Relaxed point defects in SrHfO3 (I4/mcm)

Each is one defect in a periodic cell, named by the atoms that it adds and removes. Nearby atoms may have rearranged, and its site needn't be the most stable one. Unless it was free, the lattice is the bulk crystal's, which may come from another functional.

Lu in place of one Hf atom (Hf11LuO36Sr12, charge -1), relaxed in r2SCAN:
60
Lattice="2.8712 -8.6136 -4.1476 8.6136 -2.8712 4.1476 -2.8712 -8.6136 4.1476" pbc="T T T"
Sr 2.853 -11.474 -2.061
O 2.78 -8.61 -1.995
O 1.84 -16.071 0.005
Hf 2.882 -14.351 -0.007
O 1.146 -13.209 0.017
O 6.847 -13.245 0.037
O 4.01 -12.596 -0.002
Hf 5.749 -11.487 -0.008
O 7.476 -10.339 0.018
O 4.605 -9.752 -0.034
Hf 2.864 -8.612 0.015
O 6.857 -7.473 0.023
O 4.003 -6.877 -0.021
Hf 0.007 -5.733 -0.006
Hf 5.734 -5.747 -0.006
O 1.769 -4.653 -0.005
Hf 2.864 -2.893 -0.008
O 1.723 -10.347 0.079
O 1.119 -7.481 0.076
O 1.146 -1.853 0.06
Sr -0.005 -14.376 2.048
O 5.716 -11.46 2.049
Sr 2.873 -17.234 2.055
O 5.637 -17.211 2.067
O 2.9 -14.353 2.07
O 8.683 -14.368 2.074
Sr 5.73 -14.347 2.066
O -0.063 -11.502 2.065
Sr 2.881 -11.491 2.082
Sr 8.643 -11.481 2.067
Sr -0.036 -8.626 2.068
O 2.948 -8.587 2.09
Sr 5.738 -8.605 2.073
O 8.65 -8.616 2.071
Sr 2.879 -5.75 2.069
O 5.684 -5.773 2.067
O -0.02 -5.672 2.065
O 2.942 -2.9 2.071
O 7.465 -18.247 4.083
Hf 5.74 -17.212 4.141
O 6.853 -15.452 4.116
Hf 8.609 -14.358 4.143
O 4.594 -13.213 4.125
O 1.75 -12.627 4.125
O 7.487 -12.622 4.07
Hf 5.748 -11.483 4.124
O 1.148 -9.77 4.094
O 6.89 -9.746 4.118
Hf 2.865 -8.605 4.145
O 1.756 -6.857 4.105
O 7.474 -6.878 4.108
Hf 5.733 -5.741 4.144
O 6.756 -4.015 4.1
Lu 8.608 -2.875 4.144
O 4.016 -10.332 4.165
O 4.601 -7.494 4.203
O 5.808 -11.533 6.134
Sr 5.74 -14.333 6.223
Sr 2.861 -11.476 6.212
Sr 5.77 -8.617 6.216

Lu in place of one Hf atom (Hf11LuO36Sr12, charge +1), loosely relaxed in r2SCAN:
60
Lattice="2.8712 -8.6136 -4.1476 8.6136 -2.8712 4.1476 -2.8712 -8.6136 4.1476" pbc="T T T"
O 3.91 -9.936 -2.929
O 3.049 -8.983 -2.105
Sr 2.634 -11.705 -1.932
O 1.241 -7.43 -0.276
O 1.825 -16.086 -0.076
O 4.068 -12.649 -0.086
O 3.997 -6.902 -0.126
Hf 2.891 -14.406 -0.013
O 1.196 -13.135 0.02
Hf 5.766 -11.483 -0.038
O 7.486 -10.329 0.021
O 6.882 -7.447 -0.022
O 6.885 -13.23 0.056
O 1.679 -10.297 0.134
O 4.608 -9.769 0.058
Hf 2.906 -8.637 0.074
O 1.657 -4.456 0.054
O 2.886 -14.352 2.037
Sr 2.988 -11.552 1.998
O 5.743 -11.504 2.028
Sr 8.547 -11.541 1.999
Sr 0.002 -8.591 1.962
O 0.059 -5.793 2.035
O 5.652 -5.751 2.026
O 5.746 -17.311 2.055
Sr 2.944 -17.182 2.05
O 8.649 -14.397 2.082
Sr -0.031 -14.252 2.095
Sr 5.755 -14.328 2.055
O -0.302 -11.366 2.126
Sr 5.78 -8.617 2.093
O 2.844 -8.496 2.051
O 8.55 -8.485 2.052
Sr 2.858 -5.731 2.131
O 3.161 -2.957 2.056
Sr 5.749 -2.909 2.061
O 1.708 -12.624 3.964
O 7.47 -12.618 4.006
Hf 5.736 -17.224 4.134
O 6.862 -15.478 4.096
Hf 2.863 -14.4 4.099
O 4.546 -13.203 4.09
Hf 5.74 -11.494 4.097
O 4.005 -10.351 4.093
O 1.074 -9.723 4.072
Hf 2.865 -8.619 4.144
Hf 8.619 -8.609 4.105
O 4.583 -7.499 4.145
O 7.426 -6.927 4.133
Hf 5.723 -5.747 4.128
O 6.814 -4.054 4.079
O 7.485 -18.235 4.249
Hf 8.555 -14.324 4.176
Hf 0.129 -11.529 4.17
O 6.917 -9.777 4.157
O 1.767 -6.877 4.197
Sr 5.633 -14.416 6.098
O 5.85 -11.694 6.114
Sr 5.74 -8.537 6.198
Lu 5.693 -11.395 8.178

Lu in place of one Hf atom (Hf11LuO36Sr12, atomic moments summing to 0.9 μB), loosely relaxed in r2SCAN:
60
Lattice="2.8712 -8.6136 -4.1476 8.6136 -2.8712 4.1476 -2.8712 -8.6136 4.1476" pbc="T T T"
Sr 2.874 -5.755 -2.079
Sr 2.864 -11.475 -2.046
O 2.797 -8.61 -2.006
O 1.826 -16.079 0.015
Hf 2.883 -14.338 -0.004
O 1.135 -13.225 -0.02
O 6.874 -13.226 0.003
O 4.018 -12.605 -0.006
Hf 5.753 -11.479 -0.015
O 7.477 -10.335 0.01
O 4.597 -9.758 -0.027
Hf 2.866 -8.614 0.019
O 1.135 -7.47 0.046
O 6.873 -7.465 -0.005
O 4.019 -6.886 -0.014
Hf 0.005 -5.738 -0.004
O 1.756 -4.635 -0.008
Hf 2.869 -2.889 -0.005
O 1.123 -1.839 0.028
O 1.724 -10.348 0.064
O 5.73 -11.476 2.045
Sr 2.878 -17.226 2.075
O 5.681 -17.225 2.072
Sr 5.739 -14.351 2.066
O 8.652 -14.356 2.072
O 2.884 -14.33 2.07
O -0.034 -11.502 2.068
Sr 2.886 -11.488 2.087
Sr 8.621 -11.487 2.068
Sr -0.018 -8.622 2.056
O 2.907 -8.594 2.096
Sr 5.74 -8.601 2.074
O 8.63 -8.601 2.068
O 5.711 -5.785 2.066
O -0.007 -5.705 2.069
Sr 2.867 -5.75 2.063
O 2.905 -2.886 2.065
O 7.487 -18.257 4.116
Hf 5.736 -17.212 4.139
O 6.863 -15.47 4.125
Hf 2.866 -14.356 4.141
Hf 8.613 -14.356 4.145
O 4.586 -13.207 4.131
O 7.476 -12.63 4.094
Hf 5.748 -11.479 4.123
O 1.134 -9.765 4.114
O 6.892 -9.747 4.109
O 1.737 -6.87 4.142
O 7.469 -6.878 4.137
Hf 5.732 -5.757 4.144
O 6.777 -4.012 4.1
O 1.742 -12.625 4.153
O 4.012 -10.34 4.151
Hf 2.86 -8.616 4.155
O 4.589 -7.485 4.183
O 5.804 -11.514 6.144
Sr 5.735 -14.346 6.21
Sr 2.856 -11.481 6.206
Sr 5.762 -8.612 6.202
Lu 5.738 -11.487 8.289

Lu in place of one Hf atom (Hf11LuO36Sr12, charge +2, atomic moments summing to 0.9 μB), loosely relaxed in r2SCAN:
60
Lattice="2.8712 -8.6136 -4.1476 8.6136 -2.8712 4.1476 -2.8712 -8.6136 4.1476" pbc="T T T"
O 3.896 -9.949 -2.952
O 3.137 -9.006 -2.112
Sr 2.661 -11.735 -1.917
O 1.247 -7.436 -0.289
O 1.822 -16.104 -0.06
O 4.001 -6.901 -0.1
Hf 2.885 -14.406 0.002
O 6.916 -13.197 -0.014
O 1.201 -13.143 -0.028
O 4.084 -12.674 -0.043
Hf 5.762 -11.468 -0.021
O 7.486 -10.331 0.017
O 6.892 -7.454 -0.029
O 1.683 -10.307 0.111
O 4.605 -9.773 0.097
Hf 2.904 -8.638 0.084
O 1.649 -4.452 0.051
O 2.837 -14.332 2.05
Sr 2.975 -11.559 2.018
O 5.782 -11.527 2.04
Sr 8.529 -11.543 2.019
Sr 0.011 -8.586 1.964
O 0.08 -5.815 2.043
O 5.713 -5.778 2.037
O 5.749 -17.322 2.059
Sr 2.962 -17.198 2.056
O 8.619 -14.367 2.074
Sr 5.764 -14.327 2.052
Sr -0.022 -14.25 2.101
O -0.243 -11.416 2.125
Sr 5.79 -8.613 2.109
O 2.825 -8.492 2.06
O 8.556 -8.491 2.054
Sr 2.851 -5.752 2.12
O 3.055 -2.886 2.06
Sr 5.739 -2.91 2.071
Hf 5.743 -17.23 4.135
O 6.867 -15.483 4.09
Hf 2.868 -14.405 4.108
O 4.553 -13.207 4.079
O 1.714 -12.627 4.056
O 7.471 -12.622 4.054
Hf 5.738 -11.5 4.103
O 4.019 -10.343 4.077
O 1.075 -9.732 4.075
Hf 8.626 -8.624 4.108
Hf 5.735 -5.762 4.128
O 6.841 -4.055 4.1
Hf 8.558 -14.329 4.17
Hf 0.131 -11.537 4.164
O 6.923 -9.788 4.162
Hf 2.858 -8.637 4.152
O 4.557 -7.474 4.151
O 1.74 -6.902 4.231
O 7.416 -6.946 4.166
O 7.5 -18.249 4.26
Sr 5.648 -14.426 6.089
O 5.814 -11.673 6.136
Sr 5.723 -8.546 6.191
Lu 5.692 -11.386 8.183
